Relaxed structures from a DFT study of Si on In's site at the In core of the 90° Shockley partial in InP (F-43m)

They can include metastable forms and reference structures, such as a clean host or a free molecule. Learned potentials proposed many of the starting structures, and made any amorphous part.

The defect in the dipole's cell (In287P288Si, charge +1), relaxed in r2SCAN:
576
Lattice="20.4103 -20.5032 0.021 22.9027 20.5032 -0.0398 0 0 16.707" pbc="T T T"
P 11.418 -10.665 0.024
P 18.674 -10.676 0.007
In 21.089 -9.823 0.004
P 21.139 -7.262 0.006
P 28.305 -7.269 0.001
In 23.548 -6.399 0.002
In 30.704 -6.435 0.023
In 8.968 -6.347 0.02
P 30.784 -3.868 0.01
P 37.694 -3.934 -0.001
P 8.878 -3.776 0.015
P 16.49 -3.843 -0.001
P 23.696 -3.837 0
In 3.965 -2.978 0.007
In 18.937 -2.987 0.002
In 26.104 -2.961 -0.009
P 19.363 -0.452 -0.001
P 36.877 2.937 -0.007
P 22.071 2.99 -0.009
In 17.377 3.899 -0.008
In 24.489 3.867 -0.012
P 17.435 6.438 0.003
P 24.601 6.423 -0.005
P 31.883 6.362 0.04
In 19.829 7.28 -0.006
In 27.022 7.271 0.001
In 34.306 7.253 -0.005
P 12.646 9.775 -0.018
P 19.839 9.83 0.003
P 27.059 9.834 -0.005
In 15.04 10.617 0.03
In 22.235 10.693 -0.01
In 29.479 10.696 0.009
P 22.184 13.251 -0.015
P 29.456 13.264 -0.014
In 17.391 14.02 -0.004
In 24.589 14.105 -0.021
In 19.64 17.492 -0.032
P 3.56 -0.435 0.052
In 31.866 3.782 0.114
P 15.006 13.165 0.087
In 14.601 0.572 0.202
In 33.187 -3.09 0.29
P 33.935 -0.617 0.904
In 12.078 0.593 1.365
P 36.009 -0.63 1.743
P 12.739 -3.686 1.9
In 12.668 -6.276 2.02
P 30.05 -0.499 2.008
In 25.385 0.445 1.995
In 40.855 0.45 2.036
P 11.416 3.013 1.98
In 6.739 3.905 2.038
In 13.777 3.934 2.045
In 9.072 7.255 2.007
In 23.227 17.511 2.049
P 22.853 20.059 2.04
P 17.623 -17.504 2.089
In 20.034 -16.647 2.093
P 19.911 -14.093 2.093
P 27.081 -14.058 2.061
In 15.029 -13.261 2.1
In 22.316 -13.239 2.091
P 15.035 -10.68 2.096
P 22.284 -10.683 2.089
P 29.454 -10.703 2.064
In 31.86 -9.908 2.085
In 10.215 -9.759 2.116
In 17.464 -9.822 2.097
In 24.683 -9.819 2.088
P 31.847 -7.37 2.091
P 17.517 -7.255 2.105
P 24.721 -7.265 2.088
P 10.234 -7.168 2.105
In 19.945 -6.404 2.096
In 27.122 -6.424 2.085
P 27.228 -3.866 2.078
P 5.232 -3.81 2.104
P 20.099 -3.843 2.104
In 36.516 -3.145 2.103
In 22.525 -2.968 2.085
In 29.624 -3.041 2.095
In 7.654 -2.912 2.147
In 15.275 -2.933 2.06
P 15.912 -0.45 2.143
P 22.941 -0.427 2.066
In 4.817 0.432 2.116
In 18.283 0.427 2.116
P 4.387 2.973 2.066
P 18.502 2.982 2.082
P 25.706 2.992 2.065
In 35.544 3.722 2.081
In 28.162 3.825 2.074
In 20.897 3.855 2.083
P 35.507 6.321 2.07
P 21.002 6.411 2.084
P 28.242 6.394 2.083
P 13.837 6.465 2.078
In 30.676 7.242 2.132
In 16.243 7.259 2.094
In 23.404 7.282 2.084
P 16.244 9.803 2.115
P 23.437 9.841 2.081
P 30.707 9.826 2.097
In 18.635 10.66 2.094
In 25.848 10.7 2.081
P 18.586 13.212 2.094
P 25.817 13.263 2.071
In 20.972 14.085 2.076
In 28.232 14.131 2.077
P 20.84 16.642 2.058
In 34.227 -6.545 2.222
P 7.294 -0.366 2.223
P 33.033 2.885 2.252
P 34.168 -4.006 2.41
In 32.353 0.416 2.652
P 12.277 -0.411 3.793
In 28.828 0.427 4.041
In 37.092 0.429 3.993
P 13.854 -7.165 4.147
In 11.634 -2.879 4.077
P 26.441 -0.441 4.135
P 39.575 -0.435 4.057
In 1.15 0.434 4.144
P 14.915 2.968 4.114
P 36.851 2.973 4.15
P 7.871 3.1 4.136
In 39.29 3.844 4.132
In 10.26 3.931 4.088
P 10.259 6.471 4.104
P 24.443 16.651 4.141
In 19.642 17.527 4.134
P 21.227 -17.521 4.178
In 23.624 -16.66 4.18
P 16.274 -14.097 4.184
P 23.507 -14.107 4.176
In 18.696 -13.245 4.181
In 25.899 -13.248 4.169
P 11.419 -10.673 4.196
P 18.676 -10.684 4.181
P 25.856 -10.699 4.171
In 28.256 -9.882 4.157
In 13.83 -9.754 4.171
In 21.09 -9.83 4.179
P 21.14 -7.271 4.18
P 28.253 -7.34 4.169
In 30.664 -6.597 4.185
In 16.309 -6.361 4.187
In 23.545 -6.404 4.175
In 9.027 -6.239 4.197
P 30.644 -4.074 4.166
P 37.707 -3.904 4.204
P 16.424 -3.797 4.196
P 23.686 -3.847 4.172
P 9.064 -3.633 4.202
In 3.944 -2.99 4.184
In 18.895 -2.965 4.183
In 26.093 -2.989 4.165
P 3.562 -0.444 4.16
In 14.675 0.399 4.192
In 21.783 0.437 4.185
P 29.355 2.947 4.185
P 22.08 2.987 4.167
In 17.306 3.83 4.161
In 24.5 3.856 4.157
P 17.406 6.387 4.179
P 24.613 6.419 4.165
P 31.878 6.354 4.244
In 19.803 7.249 4.172
In 34.308 7.241 4.164
In 12.654 7.284 4.166
In 27.032 7.28 4.167
P 12.643 9.822 4.172
P 19.828 9.805 4.177
P 27.079 9.85 4.165
In 15.052 10.612 4.211
In 22.224 10.678 4.171
In 29.5 10.732 4.176
P 22.177 13.236 4.163
P 29.508 13.314 4.16
In 17.396 14.043 4.189
In 24.579 14.094 4.157
P 19.348 -0.432 4.251
In 31.849 3.774 4.334
P 15.029 13.151 4.264
In 8.353 0.587 4.394
In 32.929 -3.127 4.489
P 32.254 -0.637 5.129
In 10.844 0.592 5.64
P 30.175 -0.635 5.95
P 36.125 -0.501 6.136
In 40.834 0.435 6.148
In 29.587 -3.131 6.24
P 11.434 3.039 6.151
In 6.748 3.89 6.249
In 13.821 3.859 6.216
In 28.125 3.855 6.246
P 13.838 6.412 6.237
In 9.065 7.277 6.204
P 25.803 13.241 6.244
In 20.976 14.095 6.249
In 28.216 14.102 6.242
P 20.84 16.655 6.226
In 23.228 17.525 6.227
P 22.872 20.077 6.195
P 17.603 -17.516 6.262
In 20.021 -16.661 6.267
P 19.904 -14.104 6.27
P 27.082 -14.066 6.27
In 22.313 -13.252 6.268
In 15.067 -13.208 6.27
P 22.28 -10.694 6.267
P 29.452 -10.683 6.253
P 15.045 -10.636 6.261
In 31.856 -9.878 6.284
In 10.214 -9.764 6.283
In 17.476 -9.808 6.266
In 24.68 -9.834 6.26
P 24.711 -7.28 6.264
P 31.847 -7.339 6.298
P 10.229 -7.175 6.282
P 17.525 -7.248 6.262
In 27.115 -6.46 6.263
In 19.951 -6.401 6.265
In 12.665 -6.29 6.263
P 27.195 -3.905 6.262
P 5.202 -3.847 6.264
P 20.1 -3.845 6.261
P 12.73 -3.704 6.265
In 22.525 -2.976 6.261
In 36.509 -3.049 6.276
In 7.612 -2.928 6.268
In 15.236 -2.909 6.304
P 6.989 -0.441 6.323
P 22.939 -0.436 6.274
In 4.624 0.424 6.297
In 18.084 0.432 6.316
In 25.35 0.459 6.252
P 4.379 2.981 6.253
P 18.471 2.974 6.256
P 25.684 3.003 6.256
In 20.881 3.838 6.251
In 35.638 3.848 6.279
P 20.996 6.398 6.258
P 28.23 6.415 6.264
P 35.555 6.41 6.255
In 16.232 7.247 6.269
In 23.4 7.266 6.252
In 30.661 7.267 6.308
P 16.244 9.794 6.297
P 23.433 9.826 6.256
P 30.699 9.842 6.272
In 18.637 10.649 6.266
In 25.844 10.681 6.253
P 18.597 13.2 6.266
In 34.239 -6.531 6.367
P 15.608 -0.368 6.433
P 33.219 2.942 6.432
P 34.193 -3.987 6.486
In 33.846 0.465 6.822
P 10.59 -0.415 8.036
In 29.128 0.435 8.192
In 37.364 0.405 8.168
In 10.28 3.908 8.235
In 25.898 -13.208 8.348
In 28.282 -9.83 8.345
P 13.879 -7.195 8.345
P 23.697 -3.839 8.349
In 26.105 -2.965 8.342
In 11.269 -2.885 8.259
P 39.752 -0.452 8.277
P 26.641 -0.435 8.261
In 21.739 0.44 8.338
P 36.878 2.938 8.346
P 7.932 2.977 8.309
P 22.061 2.987 8.345
P 29.39 2.976 8.312
P 14.986 3.094 8.335
In 24.481 3.864 8.342
In 39.291 3.857 8.323
P 10.255 6.448 8.288
P 24.595 6.419 8.349
In 12.656 7.255 8.318
In 19.83 7.279 8.349
In 34.306 7.257 8.348
P 12.65 9.793 8.336
P 27.053 9.828 8.349
In 22.237 10.693 8.345
P 22.186 13.251 8.339
P 29.443 13.251 8.34
In 17.395 14.026 8.35
In 24.59 14.106 8.333
P 24.46 16.664 8.316
In 19.642 17.494 8.322
P 21.221 -17.522 8.358
In 23.617 -16.659 8.36
P 16.278 -14.086 8.359
P 23.514 -14.101 8.357
In 18.699 -13.236 8.358
P 11.416 -10.66 8.377
P 18.675 -10.675 8.356
P 25.877 -10.66 8.351
In 13.836 -9.774 8.36
In 21.09 -9.823 8.353
P 21.139 -7.263 8.355
P 28.307 -7.275 8.355
In 8.951 -6.36 8.372
In 16.329 -6.389 8.355
In 23.549 -6.4 8.352
In 30.706 -6.437 8.377
P 30.785 -3.87 8.364
P 37.696 -3.929 8.353
P 8.856 -3.803 8.373
P 16.474 -3.833 8.352
In 3.968 -2.976 8.36
In 18.923 -2.984 8.356
P 3.563 -0.435 8.438
P 19.322 -0.445 8.362
In 1.127 0.428 8.364
In 8.197 0.405 8.387
In 17.367 3.893 8.351
P 17.438 6.436 8.357
P 31.883 6.363 8.393
In 27.017 7.266 8.355
P 19.841 9.83 8.357
In 15.045 10.628 8.384
In 29.472 10.686 8.363
P 15.009 13.175 8.441
In 31.866 3.783 8.467
In 33.188 -3.09 8.643
In 14.532 0.587 8.602
P 33.936 -0.617 9.256
In 12.021 0.634 9.867
P 36.01 -0.63 10.095
P 12.729 -3.642 10.323
In 25.385 0.445 10.343
P 11.415 3.08 10.337
P 17.623 -17.504 10.441
In 20.033 -16.646 10.445
P 19.91 -14.092 10.444
P 27.088 -14.073 10.424
In 15.028 -13.261 10.449
In 22.315 -13.238 10.439
P 15.035 -10.679 10.444
P 22.285 -10.682 10.439
P 29.453 -10.695 10.432
In 31.861 -9.906 10.442
In 17.465 -9.824 10.447
In 24.684 -9.82 10.438
P 31.847 -7.368 10.448
P 24.722 -7.266 10.439
In 19.947 -6.406 10.445
In 27.123 -6.426 10.437
In 12.663 -6.248 10.406
P 27.23 -3.867 10.429
P 20.103 -3.846 10.448
In 22.528 -2.969 10.433
In 29.625 -3.042 10.447
In 15.279 -2.935 10.427
P 30.052 -0.5 10.36
P 22.941 -0.428 10.409
In 40.85 0.45 10.391
P 4.396 2.972 10.425
P 18.495 2.977 10.44
P 25.706 2.992 10.416
In 35.544 3.723 10.433
In 28.162 3.825 10.426
In 6.755 3.884 10.369
In 20.892 3.852 10.439
In 13.784 3.964 10.389
P 35.507 6.322 10.423
P 21 6.409 10.441
P 28.243 6.394 10.436
P 13.842 6.489 10.43
In 9.069 7.267 10.38
In 16.25 7.268 10.443
In 23.402 7.28 10.439
P 23.436 9.84 10.437
In 18.638 10.663 10.446
In 25.847 10.7 10.436
P 18.588 13.215 10.448
P 25.817 13.264 10.426
In 20.973 14.086 10.43
In 28.233 14.133 10.43
P 20.84 16.642 10.412
In 23.227 17.511 10.403
P 22.845 20.057 10.398
In 10.217 -9.756 10.471
P 17.52 -7.257 10.451
P 10.235 -7.164 10.458
P 5.232 -3.806 10.46
In 36.517 -3.144 10.456
In 7.653 -2.901 10.497
P 15.853 -0.442 10.54
In 4.832 0.432 10.503
In 18.244 0.422 10.491
In 30.676 7.243 10.486
P 16.247 9.81 10.468
P 30.708 9.826 10.45
In 34.227 -6.543 10.577
P 33.033 2.885 10.604
P 7.321 -0.351 10.654
P 34.168 -4.004 10.764
In 32.354 0.416 11.005
In 37.087 0.428 12.346
P 39.568 -0.437 12.41
P 12.142 -0.276 12.423
In 28.83 0.427 12.391
In 10.264 3.934 12.434
P 21.227 -17.518 12.531
In 23.622 -16.653 12.528
P 16.274 -14.1 12.532
P 23.502 -14.102 12.529
In 18.695 -13.246 12.531
In 25.893 -13.245 12.517
P 11.42 -10.674 12.55
P 18.676 -10.686 12.53
P 25.853 -10.696 12.525
In 28.251 -9.876 12.519
In 13.834 -9.764 12.523
In 21.09 -9.831 12.529
P 21.142 -7.272 12.529
P 28.251 -7.335 12.527
P 13.865 -7.176 12.5
In 30.663 -6.596 12.541
In 16.321 -6.374 12.539
In 23.547 -6.403 12.525
P 30.643 -4.073 12.521
P 16.447 -3.811 12.543
P 23.689 -3.847 12.521
In 3.941 -2.992 12.537
In 18.913 -2.973 12.534
In 26.095 -2.988 12.515
In 11.586 -2.828 12.483
P 3.547 -0.448 12.52
P 26.444 -0.44 12.483
In 1.138 0.436 12.499
In 21.797 0.437 12.531
P 29.356 2.948 12.537
P 14.914 2.98 12.46
P 22.085 2.987 12.519
P 36.849 2.972 12.503
P 7.881 3.111 12.503
In 17.313 3.833 12.519
In 39.288 3.842 12.483
In 24.504 3.857 12.508
P 17.401 6.388 12.533
P 24.615 6.42 12.519
P 10.264 6.465 12.48
In 19.8 7.249 12.529
In 34.309 7.24 12.518
In 12.658 7.283 12.523
In 27.034 7.282 12.52
P 12.642 9.819 12.53
P 19.826 9.804 12.531
P 27.08 9.851 12.519
In 22.222 10.676 12.526
In 29.501 10.732 12.529
P 22.176 13.234 12.518
P 29.509 13.316 12.514
In 17.395 14.041 12.543
In 24.578 14.093 12.512
P 24.441 16.649 12.496
In 19.64 17.525 12.487
In 9.03 -6.249 12.551
P 37.706 -3.906 12.559
P 9.051 -3.639 12.56
P 19.367 -0.441 12.593
In 14.646 0.428 12.604
P 31.879 6.354 12.598
In 15.051 10.609 12.566
P 15.028 13.148 12.619
In 31.849 3.774 12.687
In 32.928 -3.127 12.844
In 8.402 0.639 12.832
P 32.254 -0.637 13.483
Si 10.819 0.668 14.032
P 30.174 -0.633 14.303
P 36.124 -0.503 14.491
In 40.823 0.434 14.5
P 11.386 2.854 14.47
P 22.858 20.073 14.545
P 17.6 -17.516 14.614
In 20.017 -16.659 14.618
P 19.899 -14.102 14.623
P 27.075 -14.051 14.621
In 15.07 -13.218 14.622
In 22.306 -13.248 14.62
P 22.276 -10.691 14.621
P 29.451 -10.684 14.612
P 15.051 -10.65 14.609
In 31.855 -9.88 14.642
In 10.218 -9.766 14.638
In 17.48 -9.816 14.619
In 24.674 -9.828 14.611
P 17.535 -7.257 14.614
P 24.707 -7.275 14.617
P 10.236 -7.175 14.636
In 27.11 -6.453 14.618
In 19.959 -6.406 14.618
In 12.677 -6.309 14.612
P 20.111 -3.851 14.615
P 27.192 -3.899 14.616
P 5.201 -3.846 14.618
P 12.768 -3.719 14.589
In 29.585 -3.128 14.594
In 36.508 -3.051 14.63
In 22.534 -2.977 14.614
In 7.61 -2.941 14.621
P 22.954 -0.438 14.619
In 4.63 0.439 14.63
In 25.361 0.46 14.601
P 4.377 2.991 14.603
P 18.483 2.976 14.608
P 25.689 3.005 14.608
In 13.809 3.789 14.576
In 20.892 3.841 14.604
In 35.637 3.846 14.633
In 6.738 3.912 14.607
In 28.129 3.857 14.599
P 13.804 6.354 14.592
P 20.999 6.401 14.612
P 28.232 6.417 14.617
P 35.555 6.407 14.608
In 16.206 7.214 14.624
In 9.062 7.277 14.57
In 23.404 7.268 14.606
P 23.434 9.828 14.61
P 30.702 9.844 14.625
In 18.624 10.634 14.619
In 25.846 10.683 14.607
P 18.59 13.188 14.62
P 25.805 13.244 14.598
In 20.969 14.088 14.602
In 28.219 14.102 14.597
P 20.835 16.65 14.579
In 23.223 17.522 14.58
P 31.846 -7.341 14.653
In 34.238 -6.533 14.722
In 15.276 -2.923 14.652
P 7.005 -0.447 14.661
In 18.135 0.431 14.662
In 30.663 7.269 14.662
P 16.229 9.768 14.65
P 34.192 -3.989 14.84
P 15.672 -0.386 14.772
P 33.218 2.94 14.786
In 33.845 0.464 15.177
P 10.602 -0.352 16.115
In 11.295 -2.883 16.531
In 29.128 0.435 16.547
In 37.362 0.404 16.523
P 39.75 -0.454 16.633
P 26.641 -0.433 16.618
In 10.274 3.844 16.601
P 10.261 6.394 16.624
P 21.217 -17.522 16.708
In 23.61 -16.654 16.714
P 16.277 -14.088 16.715
P 23.506 -14.097 16.709
In 18.699 -13.237 16.715
In 25.886 -13.196 16.7
P 25.871 -10.65 16.702
In 13.843 -9.796 16.707
In 28.277 -9.823 16.698
P 13.896 -7.222 16.683
In 16.339 -6.398 16.706
In 1.123 0.428 16.703
In 8.202 0.439 16.7
In 21.769 0.441 16.687
P 7.903 2.994 16.668
P 29.39 2.977 16.666
P 14.998 3.088 16.693
In 39.291 3.856 16.678
In 12.653 7.235 16.677
P 24.458 16.663 16.668
